Relaxed surfaces of Sc4SbTe4 (I4/m)

Miller indices refer to the conventional cell with roughly a = 9.2 Å, c = 5.8 Å. A slab's termination, or an adsorbate's site, needn't be the most stable one. Unless it was free, the lattice is the bulk crystal's, which may come from another functional.

A (001) slab (4 Sb, 16 Sc and 16 Te atoms), relaxed in r2SCAN+rVV10:
36
Lattice="9.173 0 0 0 9.173 0 0 0 23.7311" pbc="T T F"
Sb 0 0 7.123
Te 5.49 1.78 7.325
Te 1.78 3.683 7.325
Te 7.393 5.49 7.325
Te 3.683 7.393 7.325
Sc 2.67 0.906 7.669
Sc 8.267 2.67 7.669
Sc 0.906 6.503 7.669
Sc 6.503 8.267 7.669
Sc 5.452 1.911 10.287
Sc 1.911 3.721 10.287
Sb 4.587 4.587 10.277
Sc 7.262 5.452 10.287
Sc 3.721 7.262 10.287
Te 2.697 0.882 10.477
Te 8.291 2.697 10.477
Te 0.882 6.476 10.477
Te 6.476 8.291 10.477
Te 5.469 1.889 13.254
Te 1.889 3.705 13.254
Te 7.284 5.469 13.254
Te 3.705 7.284 13.254
Sc 2.676 0.866 13.444
Sc 8.307 2.676 13.444
Sc 0.866 6.497 13.444
Sc 6.497 8.307 13.444
Sb 0 0 13.454
Sc 5.492 1.917 16.062
Sc 1.917 3.681 16.062
Sc 7.256 5.492 16.062
Sc 3.681 7.256 16.062
Te 2.806 0.904 16.406
Te 8.269 2.806 16.406
Te 0.904 6.367 16.406
Te 6.367 8.269 16.406
Sb 4.587 4.587 16.608

A (001) slab with Te2 beyond the crystal's formula (8 Sb, 32 Sc and 34 Te atoms), relaxed in r2SCAN+rVV10:
74
Lattice="9.173 0 0 0 18.3461 0 0 0 29.6186" pbc="T T F"
Te 0.955 8.703 8.313
Sb 9.172 0.007 10.078
Te 7.404 5.509 10.24
Te 5.486 10.919 10.221
Te 1.737 12.825 10.232
Te 7.359 14.739 10.245
Te 5.476 1.816 10.263
Te 1.779 3.682 10.298
Te 3.678 16.577 10.27
Sc 0.927 6.562 10.437
Te 3.746 7.242 10.409
Sc 2.679 9.961 10.426
Sc 2.667 0.911 10.622
Sc 8.264 2.674 10.609
Sc 0.908 15.678 10.6
Sc 6.487 17.487 10.625
Sc 6.376 8.209 10.699
Sc 8.178 12.028 10.674
Sb 9.078 9.25 10.838
Sc 5.458 1.897 13.219
Sc 7.274 5.428 13.212
Sc 5.453 11.086 13.217
Sc 1.923 12.896 13.194
Sb 4.59 13.76 13.194
Sc 7.259 14.657 13.23
Sc 3.724 16.433 13.23
Sc 1.918 3.703 13.269
Sb 4.594 4.567 13.291
Te 0.903 6.427 13.343
Sc 3.726 7.241 13.317
Te 2.737 10.068 13.347
Te 2.699 0.874 13.438
Te 8.295 2.679 13.422
Te 8.288 11.899 13.446
Te 0.888 15.648 13.412
Te 6.478 17.473 13.427
Te 6.475 8.28 13.474
Te 7.285 5.479 16.144
Te 5.472 1.86 16.172
Te 5.465 11.08 16.197
Te 1.888 12.885 16.181
Te 7.282 14.633 16.191
Te 3.699 16.458 16.206
Te 1.85 3.692 16.272
Sc 0.861 6.519 16.302
Te 3.684 7.332 16.276
Sb 9.166 9.192 16.327
Sc 2.668 10.057 16.35
Sb 9.17 -0.001 16.425
Sc 2.664 0.864 16.425
Sc 8.307 2.674 16.402
Sc 6.486 8.332 16.407
Sc 8.302 11.862 16.4
Sc 0.863 15.673 16.388
Sc 6.5 17.448 16.389
Sb 4.681 4.51 18.781
Sc 5.582 1.731 18.944
Sc 7.384 5.55 18.92
Sc 5.495 11.085 19.009
Sc 1.92 12.848 18.996
Sc 7.273 14.618 18.994
Sc 3.679 16.427 19.018
Sc 1.907 3.798 19.192
Te 0.841 6.518 19.209
Sc 3.66 7.198 19.182
Te 2.808 10.078 19.321
Te 0.909 15.529 19.349
Te 2.849 0.934 19.387
Te 8.274 2.84 19.398
Te 6.356 8.251 19.378
Te 8.284 11.943 19.356
Te 6.401 17.366 19.373
Sb 4.588 13.752 19.541
Te 3.631 5.057 21.306

A (001) slab with Te2 beyond the crystal's formula (4 Sb, 16 Sc and 18 Te atoms), relaxed in r2SCAN+rVV10:
38
Lattice="9.173 0 0 0 9.173 0 0 0 29.6186" pbc="T T F"
Te 0.456 0.958 8.309
Te 7.388 5.474 10.213
Te 3.585 7.374 10.215
Te 5.52 1.738 10.254
Sc 2.607 0.934 10.422
Sc 8.375 2.676 10.427
Te 1.917 3.742 10.409
Sc 0.914 6.36 10.71
Sc 6.311 8.176 10.67
Sb 9.088 9.078 10.834
Sc 5.468 1.931 13.227
Sc 7.272 5.454 13.204
Sc 3.706 7.271 13.209
Te 2.744 0.908 13.334
Sc 1.93 3.729 13.317
Sb 4.604 4.597 13.265
Te 8.285 2.735 13.363
Te 6.461 8.29 13.446
Te 0.881 6.476 13.481
Te 3.706 7.283 16.138
Te 7.299 5.47 16.172
Sc 2.656 0.858 16.301
Te 5.475 1.851 16.255
Te 1.843 3.678 16.285
Sc 8.292 2.656 16.392
Sc 0.88 6.489 16.409
Sc 6.487 8.305 16.415
Sb 9.156 9.162 16.353
Sb 4.672 4.681 18.784
Sc 7.448 5.584 18.949
Sc 3.673 7.4 18.909
Te 2.67 0.844 19.209
Sc 5.385 1.91 19.191
Sc 1.979 3.652 19.197
Te 8.24 2.849 19.364
Te 1.001 6.386 19.403
Te 6.371 8.286 19.406
Te 4.131 3.628 21.309

A (001) slab with SbSc2Te4 beyond the crystal's formula (8 Sb, 30 Sc and 32 Te atoms), relaxed in r2SCAN+rVV10:
70
Lattice="9.173 0 0 0 18.3461 0 0 0 23.7311" pbc="T T F"
Sb 9.096 9.115 7.004
Sb 9.152 0.01 7.081
Te 1.729 12.943 7.291
Te 7.33 14.697 7.347
Te 3.657 16.591 7.343
Te 5.472 1.788 7.364
Te 1.776 3.655 7.412
Te 7.414 5.46 7.372
Te 3.682 7.316 7.385
Te 5.542 10.986 7.352
Sc 0.918 6.606 7.598
Sc 6.442 8.288 7.563
Sc 8.298 11.715 7.556
Sc 0.858 15.644 7.639
Sc 6.5 17.455 7.645
Sc 2.625 0.909 7.679
Sc 8.268 2.671 7.671
Sc 1.925 12.83 10.124
Sc 3.693 7.308 10.19
Sc 5.429 11.066 10.17
Sc 5.423 1.94 10.318
Sc 7.247 5.443 10.285
Sb 4.585 13.766 10.276
Sc 7.247 14.622 10.263
Sc 3.713 16.418 10.277
Sc 1.901 3.724 10.392
Sb 4.576 4.586 10.363
Te 6.448 8.265 10.447
Te 2.736 10.078 10.411
Te 8.277 11.893 10.434
Te 2.697 0.878 10.511
Te 8.255 2.699 10.501
Te 0.88 6.465 10.47
Te 0.893 15.601 10.474
Te 6.457 17.463 10.474
Te 5.504 11.06 13.231
Te 1.889 12.882 13.22
Te 5.482 1.867 13.297
Te 1.851 3.682 13.32
Te 7.311 5.494 13.284
Te 3.707 7.295 13.261
Sc 2.686 10.036 13.339
Te 7.302 14.643 13.257
Te 3.693 16.505 13.257
Sc 6.512 8.317 13.446
Sb 0.01 9.174 13.368
Sc 8.336 11.82 13.413
Sc 0.893 6.451 13.541
Sc 0.873 15.688 13.454
Sc 6.512 17.484 13.468
Sb 0.001 18.34 13.455
Sc 2.661 0.93 13.607
Sc 8.331 2.693 13.561
Sc 3.669 7.154 16.133
Sc 5.492 11.089 16.06
Sc 1.961 12.85 16.053
Sc 7.26 14.651 16.087
Sc 3.729 16.461 16.092
Sc 5.461 2.045 16.175
Sc 7.317 5.472 16.168
Te 0.904 6.444 16.346
Te 2.811 10.104 16.319
Te 2.858 0.817 16.441
Te 8.218 2.774 16.379
Te 6.346 8.3 16.359
Te 8.287 11.972 16.367
Te 0.93 15.514 16.389
Te 6.429 17.409 16.384
Sb 4.664 4.644 16.727
Sb 4.608 13.749 16.65

A (001) slab with Sc2Te6 beyond the crystal's formula (8 Sb, 34 Sc and 38 Te atoms), relaxed in r2SCAN+rVV10:
80
Lattice="9.173 0 0 0 18.3461 0 0 0 26.6749" pbc="T T F"
Sb 9.134 18.331 7.035
Te 5.932 10.771 7.259
Te 1.71 12.911 7.288
Te 5.436 1.831 7.397
Te 1.833 3.58 7.431
Te 7.389 5.346 7.353
Te 7.286 14.846 7.431
Te 3.679 16.549 7.435
Sc 8.294 2.755 7.62
Sc 8.163 12.249 7.649
Sc 0.895 15.691 7.607
Sc 2.604 0.891 7.663
Sc 6.478 17.578 7.69
Sc 5.486 10.986 9.987
Sc 7.317 5.505 10.074
Te 2.755 10.031 10.232
Sc 1.954 12.827 10.172
Sc 5.438 1.968 10.309
Sc 1.919 3.755 10.3
Sb 4.586 4.622 10.339
Te 0.948 6.457 10.306
Te 6.389 8.233 10.322
Sb 4.604 13.727 10.345
Te 8.29 11.909 10.424
Sc 7.226 14.661 10.425
Te 0.906 15.606 10.443
Sc 3.73 16.396 10.399
Te 2.72 0.883 10.502
Te 8.267 2.72 10.484
Te 6.454 17.48 10.525
Sc 3.698 7.269 10.57
Sc 0.846 6.464 13.208
Sc 6.517 8.301 13.207
Sc 2.688 10.071 13.159
Te 5.482 1.859 13.278
Te 7.316 5.484 13.304
Sb 0.012 9.179 13.255
Te 5.49 11.028 13.265
Sc 8.296 11.837 13.322
Te 1.855 12.87 13.267
Te 1.857 3.689 13.371
Te 3.691 7.314 13.397
Te 7.318 14.649 13.408
Sc 0.877 15.682 13.353
Te 3.683 16.491 13.41
Sb 9.161 18.34 13.42
Sc 2.656 0.872 13.468
Sc 8.327 2.709 13.467
Sc 6.486 17.448 13.516
Sc 5.475 1.905 16.105
Te 2.719 10.039 16.15
Te 0.906 6.453 16.19
Te 6.453 8.29 16.173
Te 8.268 11.913 16.232
Sc 1.947 12.858 16.25
Sb 4.587 4.551 16.335
Sc 5.443 11.124 16.276
Sb 4.569 13.792 16.33
Te 0.883 15.61 16.251
Te 2.784 0.94 16.352
Te 8.226 2.717 16.369
Sc 7.254 5.418 16.375
Sc 3.735 7.205 16.366
Te 6.418 17.488 16.443
Sc 7.219 14.692 16.503
Sc 1.856 3.668 16.601
Sc 3.687 16.533 16.688
Sc 6.569 8.282 19.012
Sc 2.695 9.941 18.984
Sc 1.01 15.27 19.026
Sc 0.879 6.418 19.055
Sc 8.278 11.828 19.068
Te 7.341 5.593 19.244
Te 5.494 10.97 19.239
Te 1.887 12.673 19.243
Te 1.784 3.828 19.322
Te 3.737 7.342 19.278
Te 7.463 14.608 19.387
Te 3.241 16.748 19.416
Sb 0.039 9.188 19.64

A (001) slab with Sc4Te8 beyond the crystal's formula (6 Sb, 28 Sc and 32 Te atoms), relaxed in r2SCAN+rVV10:
66
Lattice="12.9726 0 0 0 12.9726 0 0 0 26.6749" pbc="T T F"
Te 10.057 1.136 7.315
Te 1.174 2.977 7.25
Te 5.312 3.509 7.25
Te 9.402 5.35 7.315
Sc 7.929 2.991 7.644
Sc 11.53 3.495 7.644
Sc 1.31 2.549 9.972
Sc 5.177 3.937 9.972
Sb 6.463 6.552 10.116
Sb 0.024 12.907 10.116
Sc 10.422 1.105 10.196
Sc 9.037 5.381 10.196
Te 3.883 1.254 10.327
Te 2.603 5.232 10.327
Te 7.818 2.631 10.435
Te 11.641 3.855 10.435
Te 10.384 7.897 10.427
Te 1.333 9.099 10.355
Te 5.153 10.36 10.355
Te 9.075 11.562 10.427
Sc 3.963 7.745 10.634
Sc 2.524 11.714 10.634
Sc 7.719 8.996 10.709
Sc 11.74 10.463 10.709
Te 1.268 2.546 13.131
Te 5.219 3.94 13.131
Te 10.428 1.278 13.205
Te 9.031 5.208 13.205
Sb 6.486 0 13.337
Sc 3.985 1.297 13.266
Sc 2.502 5.19 13.266
Sb 0 6.486 13.337
Sc 1.279 8.984 13.297
Sc 5.208 10.475 13.297
Sc 7.765 2.498 13.378
Sc 11.694 3.988 13.378
Sc 10.471 7.783 13.409
Sc 8.988 11.676 13.409
Te 3.942 7.765 13.47
Te 7.754 9.032 13.543
Te 11.705 10.427 13.543
Te 2.545 11.694 13.47
Sc 10.449 1.259 16.041
Sc 1.233 2.51 15.966
Sc 5.254 3.977 15.966
Sc 9.01 5.227 16.041
Te 3.898 1.411 16.248
Te 2.589 5.076 16.248
Te 1.332 9.118 16.24
Te 5.154 10.341 16.24
Te 7.82 2.612 16.32
Te 11.639 3.874 16.32
Te 10.37 7.741 16.348
Te 9.089 11.718 16.348
Sc 3.936 7.591 16.479
Sc 2.55 11.868 16.479
Sb 12.949 0.066 16.559
Sb 6.51 6.421 16.559
Sc 7.796 9.035 16.703
Sc 11.663 10.424 16.703
Sc 1.443 9.478 19.031
Sc 5.043 9.981 19.031
Te 3.571 7.623 19.36
Te 7.661 9.464 19.424
Te 11.798 9.995 19.424
Te 2.916 11.836 19.36
